Relaxed structures from a DFT study of CH3NC(CH3)NCH adsorbed on Al/Rh-terminated RhAl(110)

They can include metastable forms and reference structures, such as a clean host or a free molecule. Learned potentials proposed many of the starting structures, and made any amorphous part.

A slab (Al32C4H7N2Rh32), relaxed in rev-vdW-DF2 with the first 32 atoms held:
77
Lattice="10.3569 0 0 -3.4523 9.7646 0 0 0 25" pbc="T T F"
Rh 0.863 1.221 6
Al 3.452 1.221 6
Rh 6.042 1.221 6
Al 8.631 1.221 6
Al 0 3.662 6
Rh 2.589 3.662 6
Al 5.178 3.662 6
Rh 7.768 3.662 6
Rh -0.863 6.103 6
Al 1.726 6.103 6
Rh 4.315 6.103 6
Al 6.905 6.103 6
Al -1.726 8.544 6
Rh 0.863 8.544 6
Al 3.452 8.544 6
Rh 6.042 8.544 6
Al 0 0 8.114
Rh 2.589 0 8.114
Al 5.178 0 8.114
Rh 7.768 0 8.114
Rh -0.863 2.441 8.114
Al 1.726 2.441 8.114
Rh 4.315 2.441 8.114
Al 6.905 2.441 8.114
Al -1.726 4.882 8.114
Rh 0.863 4.882 8.114
Al 3.452 4.882 8.114
Rh 6.042 4.882 8.114
Rh -2.589 7.324 8.114
Al 0 7.324 8.114
Rh 2.589 7.324 8.114
Al 5.179 7.324 8.114
Rh 0.855 1.234 10.192
Al 3.448 1.222 10.226
Rh 6.055 1.214 10.173
Al 5.184 3.658 10.233
Rh 7.77 3.662 10.182
Rh -0.855 6.092 10.206
Al 1.734 6.109 10.245
Rh 4.295 6.11 10.204
Al 6.898 6.104 10.238
Al -1.741 8.546 10.23
Rh 0.883 8.544 10.175
Rh 6.029 8.547 10.188
Al 3.463 8.56 10.226
Al 8.632 1.223 10.251
Al -0.003 3.663 10.257
Rh 2.564 3.67 10.255
Rh 2.561 0.013 12.219
Rh 4.338 2.398 12.214
Rh 6.056 4.884 12.242
Rh 7.718 7.333 12.248
Rh -0.86 2.462 12.252
Rh 0.803 5.034 12.331
Rh 2.504 7.326 12.344
Rh 4.291 9.752 12.254
Al 10.335 0.002 12.42
Al 6.9 2.442 12.424
Al 3.564 4.814 12.433
Al -0.115 7.416 12.382
Al 1.701 9.752 12.447
Al 8.605 4.898 12.452
Al 5.128 7.302 12.465
Al 1.718 2.411 12.607
C 1.841 6.244 13.937
N 2.258 4.929 13.979
N 1.89 2.77 14.599
H 1.251 6.579 14.807
H 1.907 0.718 14.966
C 2.093 3.992 14.995
C 1.91 1.655 15.544
H 1.014 1.671 16.185
H 2.814 1.668 16.171
C 2.309 4.448 16.397
H 3.361 4.759 16.521
H 1.688 5.334 16.601
H 2.074 3.671 17.131

A slab (Al32C4H7N2Rh32), relaxed in rev-vdW-DF2 with the first 32 atoms held:
77
Lattice="10.3569 0 0 -3.4523 9.7646 0 0 0 25" pbc="T T F"
Rh 0.863 1.221 6
Al 3.452 1.221 6
Rh 6.042 1.221 6
Al 8.631 1.221 6
Al 0 3.662 6
Rh 2.589 3.662 6
Al 5.178 3.662 6
Rh 7.768 3.662 6
Rh -0.863 6.103 6
Al 1.726 6.103 6
Rh 4.315 6.103 6
Al 6.905 6.103 6
Al -1.726 8.544 6
Rh 0.863 8.544 6
Al 3.452 8.544 6
Rh 6.042 8.544 6
Al 0 0 8.114
Rh 2.589 0 8.114
Al 5.178 0 8.114
Rh 7.768 0 8.114
Rh -0.863 2.441 8.114
Al 1.726 2.441 8.114
Rh 4.315 2.441 8.114
Al 6.905 2.441 8.114
Al -1.726 4.882 8.114
Rh 0.863 4.882 8.114
Al 3.452 4.882 8.114
Rh 6.042 4.882 8.114
Rh -2.589 7.324 8.114
Al 0 7.324 8.114
Rh 2.589 7.324 8.114
Al 5.179 7.324 8.114
Rh 0.86 1.217 10.183
Al 3.453 1.221 10.239
Rh 6.047 1.217 10.185
Al 8.627 1.215 10.248
Rh 2.571 3.666 10.194
Al 5.181 3.66 10.238
Rh 7.779 3.661 10.192
Rh -0.856 6.092 10.21
Al 1.726 6.093 10.24
Rh 4.295 6.131 10.202
Al 6.908 6.101 10.239
Al -1.734 8.55 10.235
Rh 0.899 8.532 10.194
Rh 6.036 8.548 10.185
Al -0.012 3.652 10.261
Al 3.467 8.554 10.254
Rh 2.592 0.016 12.243
Rh 4.327 2.422 12.247
Rh 6.078 4.87 12.232
Rh 7.763 7.31 12.236
Rh 9.491 2.413 12.25
Rh 0.959 4.841 12.281
Al -0.066 7.391 12.311
Rh 4.308 9.741 12.268
Al 5.186 0.004 12.425
Al 1.734 2.42 12.442
Al 6.909 2.433 12.421
Al 3.543 4.831 12.409
Rh 2.554 7.214 12.389
Al 6.911 9.741 12.44
Al 5.182 7.31 12.453
Al -1.694 4.86 12.663
N 0.701 5.88 14.121
C 1.553 6.93 14.104
N -1.356 5.056 14.657
H 7.07 4.352 15.026
H 1.587 7.56 15.01
C -0.269 5.645 15.081
C 7.91 4.781 15.591
H 7.552 5.7 16.081
H 8.226 4.058 16.36
C -0.088 6.164 16.472
H -0.601 7.137 16.578
H 0.973 6.304 16.709
H -0.529 5.477 17.204

A slab (Al32C4H7N2Rh32), relaxed in rev-vdW-DF2 with the first 32 atoms held:
77
Lattice="10.3569 0 0 -3.4523 9.7646 0 0 0 25" pbc="T T F"
Rh 0.863 1.221 6
Al 3.452 1.221 6
Rh 6.042 1.221 6
Al 8.631 1.221 6
Al 0 3.662 6
Rh 2.589 3.662 6
Al 5.178 3.662 6
Rh 7.768 3.662 6
Rh -0.863 6.103 6
Al 1.726 6.103 6
Rh 4.315 6.103 6
Al 6.905 6.103 6
Al -1.726 8.544 6
Rh 0.863 8.544 6
Al 3.452 8.544 6
Rh 6.042 8.544 6
Al 0 0 8.114
Rh 2.589 0 8.114
Al 5.178 0 8.114
Rh 7.768 0 8.114
Rh -0.863 2.441 8.114
Al 1.726 2.441 8.114
Rh 4.315 2.441 8.114
Al 6.905 2.441 8.114
Al -1.726 4.882 8.114
Rh 0.863 4.882 8.114
Al 3.452 4.882 8.114
Rh 6.042 4.882 8.114
Rh -2.589 7.324 8.114
Al 0 7.324 8.114
Rh 2.589 7.324 8.114
Al 5.179 7.324 8.114
Rh 0.853 1.22 10.201
Al 3.459 1.212 10.233
Rh 6.06 1.225 10.204
Rh 2.567 3.676 10.187
Al 5.181 3.66 10.226
Rh -0.836 6.078 10.208
Rh 4.302 6.114 10.168
Al 6.902 6.101 10.23
Al -1.718 8.537 10.235
Rh 0.873 8.539 10.182
Al 3.458 8.546 10.241
Rh 6.051 8.536 10.176
Al 8.63 1.218 10.26
Rh 7.788 3.648 10.257
Al 0.003 3.662 10.255
Al 1.733 6.106 10.259
Rh 4.315 2.431 12.227
Rh 6.002 4.9 12.215
Rh -2.569 7.312 12.237
Rh -0.839 9.736 12.249
Rh 4.354 9.716 12.239
Rh -0.702 2.33 12.337
Rh 0.918 4.823 12.347
Rh 2.6 7.338 12.256
Al 5.194 0.004 12.438
Al 1.819 2.38 12.414
Al 3.474 4.875 12.375
Al 8.565 4.925 12.427
Al 0.003 7.321 12.39
Al 5.196 7.314 12.44
Al -3.407 9.689 12.441
Al 6.807 2.438 12.534
N 8.983 3.663 13.943
C 8.18 2.541 13.988
N 0.547 4.784 14.481
H 8.352 1.862 14.833
C -0.425 4.035 14.908
H 1.881 6.313 14.949
C 1.503 5.385 15.403
H 2.368 4.714 15.547
C -0.667 3.583 16.312
H -0.567 2.486 16.36
H 1.059 5.62 16.382
H 8.663 3.829 16.622
H 0.044 4.016 17.02

A slab (Al32C4H7N2Rh32), relaxed in rev-vdW-DF2 with the first 32 atoms held:
77
Lattice="10.3569 0 0 -3.4523 9.7646 0 0 0 25" pbc="T T F"
Rh 0.863 1.221 6
Al 3.452 1.221 6
Rh 6.042 1.221 6
Al 8.631 1.221 6
Al 0 3.662 6
Rh 2.589 3.662 6
Al 5.178 3.662 6
Rh 7.768 3.662 6
Rh -0.863 6.103 6
Al 1.726 6.103 6
Rh 4.315 6.103 6
Al 6.905 6.103 6
Al -1.726 8.544 6
Rh 0.863 8.544 6
Al 3.452 8.544 6
Rh 6.042 8.544 6
Al 0 0 8.114
Rh 2.589 0 8.114
Al 5.178 0 8.114
Rh 7.768 0 8.114
Rh -0.863 2.441 8.114
Al 1.726 2.441 8.114
Rh 4.315 2.441 8.114
Al 6.905 2.441 8.114
Al -1.726 4.882 8.114
Rh 0.863 4.882 8.114
Al 3.452 4.882 8.114
Rh 6.042 4.882 8.114
Rh -2.589 7.324 8.114
Al 0 7.324 8.114
Rh 2.589 7.324 8.114
Al 5.179 7.324 8.114
Rh 0.832 1.239 10.213
Rh 6.035 1.214 10.17
Rh 2.607 3.651 10.18
Al 5.177 3.661 10.244
Rh 7.777 3.66 10.22
Rh -0.868 6.113 10.19
Al 1.74 6.112 10.226
Rh 4.328 6.092 10.193
Rh 0.849 8.549 10.184
Al 3.445 8.539 10.242
Rh 6.057 8.543 10.188
Al 3.445 1.219 10.253
Al 8.635 1.222 10.271
Al 0.023 3.647 10.262
Al 6.904 6.105 10.27
Al -1.729 8.549 10.255
Rh 0.956 4.91 12.217
Rh 4.284 9.754 12.247
Al 6.866 2.405 12.318
Rh 4.333 2.458 12.261
Al -1.539 4.845 12.271
Rh 2.561 7.329 12.252
Rh -0.884 9.755 12.257
Rh -0.82 2.393 12.408
Al 1.758 2.451 12.418
Rh 6.036 4.955 12.351
Rh 7.652 7.281 12.375
Al 5.081 7.359 12.417
Al 1.7 9.748 12.449
Al 6.898 9.718 12.433
Al 3.495 4.901 12.501
Al -0.032 7.331 12.453
N 8.113 4.866 14.023
C 7.295 5.97 13.952
N 8.937 2.799 14.484
C 8.264 3.853 14.922
H 6.74 6.233 14.867
H 8.461 0.878 15.225
H -0.17 1.297 15.242
C 9.178 1.696 15.415
C 7.63 3.949 16.277
H 7.032 4.865 16.351
H 9.101 2.004 16.467
H 6.968 3.089 16.46
H 8.387 3.971 17.075

A slab (Al32C4H7N2Rh32), relaxed in rev-vdW-DF2 with the first 32 atoms held:
77
Lattice="10.3569 0 0 -3.4523 9.7646 0 0 0 25" pbc="T T F"
Rh 0.863 1.221 6
Al 3.452 1.221 6
Rh 6.042 1.221 6
Al 8.631 1.221 6
Al 0 3.662 6
Rh 2.589 3.662 6
Al 5.178 3.662 6
Rh 7.768 3.662 6
Rh -0.863 6.103 6
Al 1.726 6.103 6
Rh 4.315 6.103 6
Al 6.905 6.103 6
Al -1.726 8.544 6
Rh 0.863 8.544 6
Al 3.452 8.544 6
Rh 6.042 8.544 6
Al 0 0 8.114
Rh 2.589 0 8.114
Al 5.178 0 8.114
Rh 7.768 0 8.114
Rh -0.863 2.441 8.114
Al 1.726 2.441 8.114
Rh 4.315 2.441 8.114
Al 6.905 2.441 8.114
Al -1.726 4.882 8.114
Rh 0.863 4.882 8.114
Al 3.452 4.882 8.114
Rh 6.042 4.882 8.114
Rh -2.589 7.324 8.114
Al 0 7.324 8.114
Rh 2.589 7.324 8.114
Al 5.179 7.324 8.114
Rh 0.873 1.219 10.22
Rh 6.06 1.21 10.179
Al 8.63 1.22 10.244
Rh 2.584 3.672 10.19
Al 5.193 3.671 10.226
Rh 7.78 3.651 10.193
Rh -0.848 6.102 10.188
Rh 4.302 6.108 10.184
Al 6.897 6.098 10.242
Rh 6.035 8.538 10.17
Rh 0.832 8.563 10.213
Al 3.476 1.206 10.261
Al -0.001 3.663 10.27
Al 1.723 6.108 10.255
Al -1.721 8.545 10.271
Al 3.446 8.542 10.253
Rh 4.409 2.469 12.216
Rh 7.737 7.314 12.247
Rh 7.786 0.017 12.261
Al 1.913 2.403 12.27
Rh 6.013 4.888 12.252
Rh 2.569 7.314 12.257
Al 6.867 9.729 12.319
Al 5.212 0.01 12.418
Rh -0.868 2.514 12.352
Rh 0.748 4.84 12.376
Al 8.534 4.918 12.417
Al -0.006 7.277 12.433
Al 5.153 7.306 12.449
Rh -0.819 9.717 12.408
Al 6.948 2.46 12.502
Al 3.421 4.89 12.452
N 1.214 2.426 14.023
C 0.393 3.528 13.953
N 2.042 0.361 14.484
C 1.371 1.415 14.924
H -0.161 3.791 14.868
H -1.87 8.203 15.231
H -0.148 8.634 15.242
C -1.159 9.026 15.417
C 0.747 1.516 16.284
H 0.142 2.428 16.355
H 0.095 0.652 16.48
H -1.235 9.336 16.469
H 1.511 1.552 17.074
